Relaxed structures: Sb(0001) on NaTaO3(120) (orthorhombic perovskite structure)

The metal film is strained to fit the substrate, and the learned potential PET-MAD placed it. DFT then relaxed the substrate's upper half and the film's two nearest planes, with the rest of the film rigid.

The substrate's slab alone (24 Na, 72 O and 24 Ta atoms), relaxed in r2SCAN+rVV10:
120
Lattice="0 -10.8696 0 13.4578 -5.4348 0 0 0 33.6349" pbc="T T F"
O 5.953 -8.476 5.5
O 5.953 -3.041 5.5
O 12.716 -13.527 5.554
O 12.716 -8.092 5.554
Na 3.781 -8.226 6.118
Na 3.781 -2.792 6.118
Na 10.524 -13.541 6.199
Na 10.524 -8.106 6.199
O 3.587 -11.441 6.743
O 3.587 -6.007 6.743
O 10.336 -10.326 6.775
O 10.336 -4.891 6.775
O 8.191 -12.22 6.868
O 8.191 -6.785 6.868
Ta 6.858 -13.55 6.979
Ta 0.262 -8.108 7.011
Ta 6.858 -8.115 6.979
Ta 0.262 -2.673 7.011
O 1.773 -9.252 7.057
O 1.773 -3.817 7.057
O 0.773 -6.357 7.475
O 0.773 -0.923 7.475
O 7.652 -9.653 7.7
O 7.652 -4.218 7.7
Ta 2.504 -10.9 8.044
Ta 9.204 -10.899 8.034
Ta 2.504 -5.465 8.044
Ta 9.204 -5.464 8.034
Na 12.231 -10.854 8.257
O 5.58 -7.69 8.258
Na 12.231 -5.42 8.257
O 5.58 -2.256 8.258
O 12.582 -14.026 8.396
O 12.582 -8.591 8.396
Na 5.71 -10.842 8.475
Na 5.71 -5.407 8.475
O 10.265 -12.407 8.657
O 10.265 -6.972 8.657
O 3.756 -9.712 8.953
O 3.756 -4.277 8.953
O 3.012 -6.991 9.247
O 3.012 -1.557 9.247
O 10.068 -9.651 9.373
O 10.068 -4.216 9.373
O 7.855 -11.33 9.793
O 7.855 -5.895 9.793
O 1.217 -10.447 9.888
O 1.217 -5.012 9.888
Ta 11.182 -13.587 9.986
Na 1.124 -8.166 10.043
Ta 4.419 -8.152 9.982
Ta 11.182 -8.152 9.986
Na 1.124 -2.732 10.043
Ta 4.419 -2.717 9.982
Na 8.068 -13.656 10.107
Na 8.068 -8.221 10.107
O 12.371 -12.011 10.298
O 12.371 -6.576 10.298
O 5.993 -9.293 10.545
O 5.993 -3.858 10.545
O 5.307 -12.018 10.797
O 5.307 -6.583 10.796
O 12.351 -14.752 11.017
O 12.35 -9.317 11.017
Na 3.231 -10.942 11.219
Na 3.232 -5.507 11.219
Ta 0.117 -10.87 11.332
Ta 6.883 -10.869 11.336
Na 10.186 -10.877 11.278
Ta 0.118 -5.436 11.332
Ta 6.883 -5.434 11.336
Na 10.186 -5.442 11.278
O 10.085 -13.157 11.429
O 10.085 -7.722 11.429
O 3.447 -8.613 11.526
O 3.445 -3.18 11.523
O 1.224 -6.936 11.943
O 1.22 -1.503 11.94
O 8.291 -9.707 12.069
O 8.291 -4.273 12.07
O 7.545 -12.426 12.372
O 7.544 -6.991 12.372
O 1.038 -9.688 12.653
O 1.035 -4.253 12.655
Na 5.58 -8.11 12.84
Na 5.581 -2.677 12.841
O 12.186 -11.311 12.932
O 12.185 -5.875 12.933
Na 12.519 -13.576 13.052
O 5.73 -10.396 13.063
Na 12.519 -8.14 13.052
O 5.726 -4.965 13.06
Ta 8.797 -13.619 13.274
Ta 2.092 -8.175 13.284
Ta 8.796 -8.185 13.274
Ta 2.091 -2.739 13.281
O 3.615 -12.32 13.581
O 3.616 -6.891 13.599
O 10.529 -14.513 13.84
O 10.529 -9.078 13.839
O 9.531 -11.971 14.261
Ta 4.44 -10.815 14.329
Ta 11.041 -10.827 14.31
O 9.529 -6.537 14.262
Ta 4.441 -5.377 14.333
Ta 11.039 -5.393 14.31
O 3.135 -4.021 14.448
O 3.133 -9.459 14.453
O 0.951 -7.622 14.542
O 0.956 -2.182 14.542
O 7.72 -8.727 14.579
O 7.72 -3.289 14.58
Na 0.756 -10.841 15.127
Na 0.757 -5.41 15.126
Na 7.508 -10.957 15.175
Na 7.515 -5.511 15.186
O 5.333 -11.221 15.798
O 12.036 -10.808 15.772
O 5.34 -5.758 15.806
O 12.032 -5.376 15.774

The strained film alone (60 Sb atoms), relaxed in r2SCAN+rVV10:
60
Lattice="0 -10.8696 0 13.4578 -5.4348 0 0 0 33.6349" pbc="T T F"
Sb 10.699 -14.108 18.335
Sb 9.352 -10.302 18.334
Sb 6.643 -2.701 18.328
Sb 13.421 -10.846 18.44
Sb 5.306 -9.735 18.376
Sb 1.276 -9.196 18.423
Sb 12.047 -7.058 18.372
Sb 8 -6.502 18.367
Sb 3.938 -5.971 18.433
Sb 2.608 -2.154 18.385
Sb 7.146 -11.243 19.93
Sb 8.486 -4.156 19.935
Sb 12.502 -15.586 19.968
Sb 11.161 -11.781 19.952
Sb 3.114 -10.696 19.983
Sb 9.83 -7.981 19.954
Sb 5.813 -7.423 19.995
Sb 4.459 -3.611 19.975
Sb 0.414 -3.063 20.017
Sb 1.755 -6.895 20.071
Sb 13.165 -13.324 22.759
Sb 9.128 -12.78 22.759
Sb 5.091 -12.237 22.759
Sb 11.82 -9.52 22.759
Sb 7.782 -8.976 22.759
Sb 3.745 -8.433 22.759
Sb 10.474 -5.715 22.759
Sb 6.436 -5.172 22.759
Sb 2.399 -4.628 22.759
Sb 1.053 -0.824 22.759
Sb 10.922 -14.23 24.269
Sb 9.577 -10.425 24.269
Sb 5.539 -9.882 24.269
Sb 1.502 -9.339 24.269
Sb 12.268 -7.165 24.269
Sb 8.231 -6.621 24.269
Sb 4.194 -6.078 24.269
Sb 0.156 -5.534 24.269
Sb 6.885 -2.817 24.269
Sb 2.848 -2.273 24.269
Sb 12.717 -15.679 26.54
Sb 11.371 -11.875 26.54
Sb 7.334 -11.331 26.54
Sb 3.296 -10.788 26.54
Sb 10.025 -8.07 26.54
Sb 5.988 -7.527 26.54
Sb 1.951 -6.983 26.54
Sb 8.68 -4.266 26.54
Sb 4.642 -3.723 26.54
Sb 0.605 -3.179 26.54
Sb 13.165 -13.324 28.05
Sb 9.128 -12.78 28.05
Sb 5.091 -12.237 28.05
Sb 11.82 -9.52 28.05
Sb 7.782 -8.976 28.05
Sb 3.745 -8.433 28.05
Sb 10.474 -5.715 28.05
Sb 6.436 -5.172 28.05
Sb 2.399 -4.628 28.05
Sb 1.053 -0.824 28.05

The substrate's slab alone (24 Na, 72 O and 24 Ta atoms), relaxed in r2SCAN+rVV10:
120
Lattice="0 -10.8696 0 13.4578 -5.4348 0 0 0 33.6349" pbc="T T F"
O 5.953 -8.476 5.5
O 5.953 -3.041 5.5
O 12.716 -13.527 5.554
O 12.716 -8.092 5.554
Na 3.781 -8.226 6.118
Na 3.781 -2.792 6.118
Na 10.524 -13.541 6.199
Na 10.524 -8.106 6.199
O 3.587 -11.441 6.743
O 3.587 -6.007 6.743
O 10.336 -10.326 6.775
O 10.336 -4.891 6.775
O 8.191 -12.22 6.868
O 8.191 -6.785 6.868
Ta 6.858 -13.55 6.979
Ta 0.262 -8.108 7.011
Ta 6.858 -8.115 6.979
Ta 0.262 -2.673 7.011
O 1.773 -9.252 7.057
O 1.773 -3.817 7.057
O 0.773 -6.357 7.475
O 0.773 -0.923 7.475
O 7.652 -9.653 7.7
O 7.652 -4.218 7.7
Ta 2.504 -10.9 8.044
Ta 9.204 -10.899 8.034
Ta 2.504 -5.465 8.044
Ta 9.204 -5.464 8.034
Na 12.231 -10.854 8.257
O 5.58 -7.69 8.258
Na 12.231 -5.42 8.257
O 5.58 -2.256 8.258
O 12.582 -14.026 8.396
O 12.582 -8.591 8.396
Na 5.71 -10.842 8.475
Na 5.71 -5.407 8.475
O 10.265 -12.407 8.657
O 10.265 -6.972 8.657
O 3.756 -9.712 8.953
O 3.756 -4.277 8.953
O 3.012 -6.991 9.247
O 3.012 -1.557 9.247
O 10.068 -9.651 9.373
O 10.068 -4.216 9.373
O 7.855 -11.33 9.793
O 7.855 -5.895 9.793
O 1.217 -10.447 9.888
O 1.217 -5.012 9.888
Ta 11.182 -13.587 9.986
Na 1.124 -8.166 10.043
Ta 4.419 -8.152 9.982
Ta 11.182 -8.152 9.986
Na 1.124 -2.732 10.043
Ta 4.419 -2.717 9.982
Na 8.068 -13.656 10.107
Na 8.068 -8.221 10.107
O 12.371 -12.011 10.298
O 12.371 -6.576 10.298
O 5.993 -9.293 10.545
O 5.993 -3.858 10.545
O 5.307 -12.02 10.798
O 5.307 -6.585 10.798
O 12.347 -14.755 11.015
O 12.347 -9.32 11.015
Na 3.234 -10.939 11.213
Na 3.234 -5.504 11.213
Ta 0.118 -10.871 11.332
Ta 6.884 -10.869 11.337
Na 10.187 -10.876 11.279
Ta 0.118 -5.436 11.332
Ta 6.884 -5.434 11.337
Na 10.187 -5.441 11.279
O 10.085 -13.157 11.429
O 10.085 -7.722 11.429
O 3.444 -8.615 11.523
O 3.444 -3.18 11.523
O 1.233 -6.931 11.944
O 1.233 -1.496 11.944
O 8.289 -9.706 12.07
O 8.289 -4.271 12.07
O 7.548 -12.423 12.374
O 7.548 -6.988 12.374
O 1.026 -9.678 12.65
O 1.026 -4.243 12.65
Na 5.59 -8.119 12.837
Na 5.59 -2.684 12.837
O 12.187 -11.316 12.932
O 12.187 -5.881 12.932
Na 12.523 -13.579 13.052
O 5.72 -10.401 13.06
Na 12.523 -8.144 13.052
O 5.72 -4.966 13.06
Ta 8.8 -13.618 13.275
Ta 2.095 -8.178 13.284
Ta 8.8 -8.183 13.275
Ta 2.095 -2.743 13.284
O 3.641 -6.924 13.612
O 3.641 -1.489 13.612
O 10.531 -14.517 13.837
O 10.531 -9.082 13.837
O 9.536 -11.974 14.266
Ta 4.441 -10.826 14.335
Ta 11.045 -10.829 14.311
O 9.536 -6.539 14.266
Ta 4.441 -5.391 14.335
Ta 11.045 -5.394 14.311
O 3.109 -9.494 14.447
O 3.109 -4.059 14.447
O 0.964 -7.61 14.545
O 0.964 -2.176 14.545
O 7.721 -8.725 14.579
O 7.721 -3.29 14.579
Na 0.773 -10.833 15.134
Na 0.773 -5.399 15.134
Na 7.518 -10.944 15.19
Na 7.518 -5.509 15.19
O 5.344 -11.19 15.812
O 12.044 -10.804 15.772
O 5.344 -5.755 15.812
O 12.044 -5.369 15.772

The strained film alone (60 Sb atoms), relaxed in r2SCAN+rVV10:
60
Lattice="0 -10.8696 0 13.4578 -5.4348 0 0 0 33.6349" pbc="T T F"
Sb 10.593 -14.076 17.046
Sb 13.284 -10.815 17.046
Sb 9.247 -10.272 17.046
Sb 5.21 -9.728 17.046
Sb 1.172 -9.185 17.046
Sb 11.938 -7.011 17.046
Sb 7.901 -6.467 17.046
Sb 3.864 -5.924 17.046
Sb 6.555 -2.663 17.046
Sb 2.518 -2.119 17.046
Sb 12.423 -15.548 18.642
Sb 11.077 -11.744 18.642
Sb 7.039 -11.201 18.642
Sb 3.002 -10.657 18.642
Sb 9.731 -7.94 18.642
Sb 5.694 -7.396 18.642
Sb 1.656 -6.853 18.642
Sb 8.385 -4.135 18.642
Sb 4.348 -3.592 18.642
Sb 0.311 -3.048 18.642
Sb 13.051 -13.281 21.494
Sb 9.014 -12.738 21.494
Sb 4.976 -12.194 21.494
Sb 11.705 -9.477 21.494
Sb 7.668 -8.933 21.494
Sb 3.631 -8.39 21.494
Sb 10.36 -5.672 21.494
Sb 6.322 -5.129 21.494
Sb 2.285 -4.585 21.494
Sb 0.939 -0.781 21.494
Sb 10.808 -14.187 23.004
Sb 9.463 -10.383 23.004
Sb 5.425 -9.839 23.004
Sb 1.388 -9.296 23.004
Sb 12.154 -7.122 23.004
Sb 8.117 -6.578 23.004
Sb 4.079 -6.035 23.004
Sb 0.042 -5.491 23.004
Sb 6.771 -2.774 23.004
Sb 2.734 -2.23 23.004
Sb 12.603 -15.636 25.275
Sb 11.257 -11.832 25.275
Sb 7.22 -11.288 25.275
Sb 3.182 -10.745 25.275
Sb 9.911 -8.027 25.275
Sb 5.874 -7.484 25.275
Sb 1.836 -6.94 25.275
Sb 8.565 -4.223 25.275
Sb 4.528 -3.68 25.275
Sb 0.491 -3.136 25.275
Sb 13.051 -13.281 26.785
Sb 9.014 -12.738 26.785
Sb 4.976 -12.194 26.785
Sb 11.705 -9.477 26.785
Sb 7.668 -8.933 26.785
Sb 3.631 -8.39 26.785
Sb 10.36 -5.672 26.785
Sb 6.322 -5.129 26.785
Sb 2.285 -4.585 26.785
Sb 0.939 -0.781 26.785
